Relaxed surfaces of CuTi3Au2 (P4/nmm)

Miller indices refer to the conventional cell with roughly a = 3.3 Å, c = 18.1 Å. A slab's termination, or an adsorbate's site, needn't be the most stable one. Unless it was free, the lattice is the bulk crystal's, which may come from another functional.

A (001) slab (4 Au, 2 Cu and 6 Ti atoms), relaxed in r2SCAN with the first 6 atoms held:
12
Lattice="3.2472 0 0 0 3.2472 0 0 0 31.1173" pbc="T T F"
Cu 0.812 0.812 11.768
Cu 2.435 2.435 13.061
Ti 0.812 0.812 14.394
Ti 2.435 2.435 16.05
Au 0.812 0.812 17.479
Au 2.435 2.435 19.254
Au 2.435 2.435 7.272
Ti 0.812 0.812 8.762
Ti 2.435 2.435 10.443
Ti 0.812 0.812 20.67
Ti 2.435 2.435 22.374
Au 0.812 0.812 23.848
